Relaxed structures from a DFT study of these cases:
- the reaction Al* + F* + HI(g) → AlI* + HF(g) at a top Al atom (originally bonded to 2 O and 2 F) on amorphous Al2O3 with 7.2 F per nm²
- the reaction AlI* + 2 F* → Al vacancy + AlF2I(g) at a top Al atom (originally bonded to 2 O and 2 F) on amorphous Al2O3 with 7.2 F per nm²
- the reaction Al* + 3 F* → Al vacancy + AlF3(g) at a top Al atom (originally bonded to 2 O and 2 F) on amorphous Al2O3 with 7.2 F per nm²
- the reaction Al* + 3 F* + HI(g) → Al vacancy + AlF2I(g) + HF(g) at a top Al atom (originally bonded to 2 O and 2 F) on amorphous Al2O3 with 7.2 F per nm²
- gaseous AlF2I
- the reaction Al* + F* + SiI4(g) → AlI* + SiFI3(g) at a top Al atom (originally bonded to 2 O and 2 F) on amorphous Al2O3 with 7.2 F per nm²
- the reaction Al* + 3 F* + SiI4(g) → Al vacancy + AlF2I(g) + SiFI3(g) at a top Al atom (originally bonded to 2 O and 2 F) on amorphous Al2O3 with 7.2 F per nm²
- a top Al atom (originally bonded to 2 O and 2 F) carrying 1 I (the surface has 1 F fewer) on amorphous Al2O3 with 7.2 F per nm²

They can include metastable forms and reference structures, such as a clean host or a free molecule. Learned potentials proposed many of the starting structures, and made any amorphous part.

A slab (Al36F7H6IO53), relaxed in r2SCAN+rVV10 with the first 52 atoms held:
103
Lattice="10.3634 0 0 -0.0736 10.699 0 0 0 30" pbc="T T F"
H 0.559 4.656 6
H 9.607 0.713 6.199
H 5.632 10.403 6.731
O 0.467 5.129 6.829
O 9.748 10.666 6.761
H 9.216 6.821 7.071
O 5.081 10.394 7.52
H 5.85 3.325 7.611
H 1.074 0.032 7.696
O 8.667 6.339 7.703
O 9.895 2.857 7.856
O 7.309 9.059 7.923
O 7.394 1.112 8.008
O 5.21 2.731 8.013
O 2.407 3.369 8.13
Al 9.449 4.684 8.081
Al 1.776 5.05 8.104
O 2.843 6.349 8.106
Al 8.641 10.293 8.097
O 1.708 0.529 8.281
Al 1.059 2.227 8.485
Al 5.694 1.061 8.626
O 7.882 4.029 8.639
O 9.609 8.793 8.656
Al 8.473 2.212 8.85
Al 5.698 9.097 8.78
Al 8.071 7.672 8.858
O 3.776 9.044 9.201
Al 3.864 3.176 9.336
O 0.419 4.942 9.326
O 9.387 0.712 9.424
Al 3.141 7.388 9.432
O 4.031 1.361 9.509
O 6.329 7.542 9.528
Al 2.936 10.63 9.5
O 5.972 10.427 9.972
Al 6.879 4.149 10.114
O 0.801 2.328 10.245
O 5.134 4.168 10.174
Al 10.305 8.272 10.16
O 1.593 7.613 10.329
O 9.011 7.104 10.36
O 7.605 2.534 10.503
O 2.728 4.054 10.619
Al 0.226 0.58 10.739
O 4.096 6.629 10.674
Al 0.954 4.024 10.781
O 1.936 10.629 10.955
O 7.274 5.504 11.122
Al 5.875 6.843 11.183
O 9.971 9.604 11.252
Al 4.009 4.947 11.604
Al 8.882 5.886 11.675
Al 5.917 10.147 11.658
O 10.053 4.523 11.895
Al 8.109 1.856 12.073
Al 1.957 7.366 12.059
O 6.34 8.456 12.183
O 9.803 1.246 12.267
O 2.354 5.769 12.438
O 6.973 0.595 12.552
O 5.294 5.868 12.573
O 4.444 10.594 12.581
Al 2.611 10.456 12.679
O 0.275 7.572 12.809
O 2.854 8.536 13.033
Al 10.014 9.259 12.957
O 2.348 1.522 13.248
O 8.05 3.232 13.161
O 3.727 3.943 13.152
O 8.764 5.945 13.501
O 0.988 10.199 13.526
Al 0.606 1.226 13.705
Al 9.65 4.135 13.712
Al 6.944 8.583 13.894
Al 5.502 0.539 13.981
Al 2.487 4.936 14.035
O 8.628 9.159 14.016
O 5.492 2.289 14.09
Al 3.654 2.445 14.087
Al 5.249 5.884 14.285
O 0.744 5.176 14.396
Al 10.306 6.715 14.373
O 0.077 2.702 14.454
Al 6.983 3.097 14.599
O 6.562 7.089 14.715
Al 2.955 7.915 14.706
O 3.573 6.249 14.794
O 6.411 10.033 14.782
F 3.97 0.785 14.974
O 6.286 4.686 15.044
Al 7.776 5.756 15.076
F 9.88 0.462 15.192
F 1.261 7.682 15.206
F 2.776 3.488 15.261
O 8.664 4.203 15.405
Al 8.067 10.599 15.407
O 7.816 1.723 15.474
F 9.144 6.796 15.73
F 3.806 8.921 15.673
Al 9.36 2.598 15.886
F 10.004 2.45 17.381
I 8.218 9.544 17.67

A slab (Al36F7H6IO53), relaxed in r2SCAN+rVV10 with the first 52 atoms held:
103
Lattice="10.3634 0 0 -0.0736 10.699 0 0 0 30" pbc="T T F"
H 0.559 4.656 6
H 9.607 0.713 6.199
H 5.632 10.403 6.731
O 0.467 5.129 6.829
O 9.748 10.666 6.761
H 9.216 6.821 7.071
O 5.081 10.394 7.52
H 5.85 3.325 7.611
H 1.074 0.032 7.696
O 8.667 6.339 7.703
O 9.895 2.857 7.856
O 7.309 9.059 7.923
O 7.394 1.112 8.008
O 5.21 2.731 8.013
O 2.407 3.369 8.13
Al 9.449 4.684 8.081
Al 1.776 5.05 8.104
O 2.843 6.349 8.106
Al 8.641 10.293 8.097
O 1.708 0.529 8.281
Al 1.059 2.227 8.485
Al 5.694 1.061 8.626
O 7.882 4.029 8.639
O 9.609 8.793 8.656
Al 8.473 2.212 8.85
Al 5.698 9.097 8.78
Al 8.071 7.672 8.858
O 3.776 9.044 9.201
Al 3.864 3.176 9.336
O 0.419 4.942 9.326
O 9.387 0.712 9.424
Al 3.141 7.388 9.432
O 4.031 1.361 9.509
O 6.329 7.542 9.528
Al 2.936 10.63 9.5
O 5.972 10.427 9.972
Al 6.879 4.149 10.114
O 0.801 2.328 10.245
O 5.134 4.168 10.174
Al 10.305 8.272 10.16
O 1.593 7.613 10.329
O 9.011 7.104 10.36
O 7.605 2.534 10.503
O 2.728 4.054 10.619
Al 0.226 0.58 10.739
O 4.096 6.629 10.674
Al 0.954 4.024 10.781
O 1.936 10.629 10.955
O 7.274 5.504 11.122
Al 5.875 6.843 11.183
O 9.971 9.604 11.252
Al 4.009 4.947 11.604
Al 5.907 10.122 11.649
Al 8.89 5.891 11.679
O 10.033 4.492 11.903
Al 1.989 7.335 12.037
Al 8.092 1.86 12.082
O 9.794 1.281 12.244
O 6.339 8.456 12.198
O 2.366 5.736 12.417
O 6.951 0.588 12.541
O 5.286 5.871 12.578
O 4.434 10.579 12.574
O 0.321 7.494 12.7
Al 2.588 10.453 12.692
Al 10.048 9.175 12.933
O 2.823 8.541 13.04
O 8.029 3.181 13.238
O 3.721 3.947 13.184
O 2.312 1.523 13.265
O 8.697 5.894 13.497
O 0.944 10.208 13.552
Al 0.547 1.234 13.683
Al 9.624 4.15 13.745
Al 5.525 0.53 13.934
Al 7.029 8.543 13.898
O 8.771 8.575 13.92
Al 2.425 4.947 14.033
O 5.483 2.274 14.117
Al 3.631 2.44 14.098
Al 5.186 5.905 14.29
Al 10.141 6.821 14.319
O 0.672 5.241 14.381
O -0.001 2.651 14.548
Al 6.93 3.135 14.652
O 6.486 7.11 14.749
Al 2.865 7.924 14.719
O 3.503 6.264 14.796
O 6.539 10.067 14.77
F 3.983 0.737 14.946
F 9.457 0.277 14.974
O 6.227 4.711 15.067
Al 7.713 5.787 15.088
F 1.153 7.742 15.17
F 2.709 3.474 15.259
O 8.629 4.265 15.442
F 3.706 8.919 15.712
Al 7.904 0.127 15.769
O 7.699 1.896 15.757
F 9.067 6.761 15.789
Al 9.305 2.735 15.994
F 10.009 2.424 17.438
I 8.091 9.645 17.914

A slab (Al36F7H6IO53), relaxed in r2SCAN+rVV10 with the first 52 atoms held:
103
Lattice="10.3634 0 0 -0.0736 10.699 0 0 0 30" pbc="T T F"
H 0.559 4.656 6
H 9.607 0.713 6.199
H 5.632 10.403 6.731
O 0.467 5.129 6.829
O 9.748 10.666 6.761
H 9.216 6.821 7.071
O 5.081 10.394 7.52
H 5.85 3.325 7.611
H 1.074 0.032 7.696
O 8.667 6.339 7.703
O 9.895 2.857 7.856
O 7.309 9.059 7.923
O 7.394 1.112 8.008
O 5.21 2.731 8.013
O 2.407 3.369 8.13
Al 9.449 4.684 8.081
Al 1.776 5.05 8.104
O 2.843 6.349 8.106
Al 8.641 10.293 8.097
O 1.708 0.529 8.281
Al 1.059 2.227 8.485
Al 5.694 1.061 8.626
O 7.882 4.029 8.639
O 9.609 8.793 8.656
Al 8.473 2.212 8.85
Al 5.698 9.097 8.78
Al 8.071 7.672 8.858
O 3.776 9.044 9.201
Al 3.864 3.176 9.336
O 0.419 4.942 9.326
O 9.387 0.712 9.424
Al 3.141 7.388 9.432
O 4.031 1.361 9.509
O 6.329 7.542 9.528
Al 2.936 10.63 9.5
O 5.972 10.427 9.972
Al 6.879 4.149 10.114
O 0.801 2.328 10.245
O 5.134 4.168 10.174
Al 10.305 8.272 10.16
O 1.593 7.613 10.329
O 9.011 7.104 10.36
O 7.605 2.534 10.503
O 2.728 4.054 10.619
Al 0.226 0.58 10.739
O 4.096 6.629 10.674
Al 0.954 4.024 10.781
O 1.936 10.629 10.955
O 7.274 5.504 11.122
Al 5.875 6.843 11.183
O 9.971 9.604 11.252
Al 4.009 4.947 11.604
Al 5.906 10.104 11.644
Al 8.889 5.883 11.681
O 10.032 4.477 11.907
Al 1.985 7.345 12.042
Al 8.075 1.846 12.079
O 9.795 1.301 12.227
O 6.321 8.454 12.217
O 2.365 5.748 12.422
O 4.428 10.579 12.548
O 6.951 0.56 12.552
O 5.286 5.876 12.577
O 0.324 7.505 12.721
Al 2.595 10.456 12.689
Al 10.041 9.188 12.941
O 2.79 8.569 13.055
O 2.345 1.565 13.173
O 8.014 3.172 13.217
O 3.729 3.958 13.177
O 8.706 5.89 13.495
Al 0.629 1.317 13.581
O 0.896 10.274 13.589
Al 9.596 4.107 13.762
Al 5.517 0.526 13.912
Al 7.018 8.596 13.938
O 8.744 8.634 13.891
Al 2.435 4.946 14.03
O 5.483 2.269 14.113
Al 3.649 2.449 14.08
Al 5.197 5.927 14.289
Al 10.164 6.773 14.317
O 0.67 5.179 14.373
O 10.297 2.536 14.589
Al 6.933 3.139 14.649
Al 2.865 7.927 14.732
O 3.51 6.27 14.79
O 6.501 7.122 14.758
O 6.432 10.062 14.839
F 3.928 0.744 14.884
O 6.22 4.717 15.053
Al 7.715 5.778 15.078
F 2.696 3.455 15.233
F 1.164 7.687 15.173
O 8.605 4.222 15.405
O 7.664 1.877 15.739
F 3.675 8.933 15.732
F 9.078 6.741 15.776
Al 9.26 2.678 16.059
Al 7.279 0.207 16.262
I 9.539 10.166 16.893
F 6.171 0.211 17.476
F 9.918 2.825 17.55
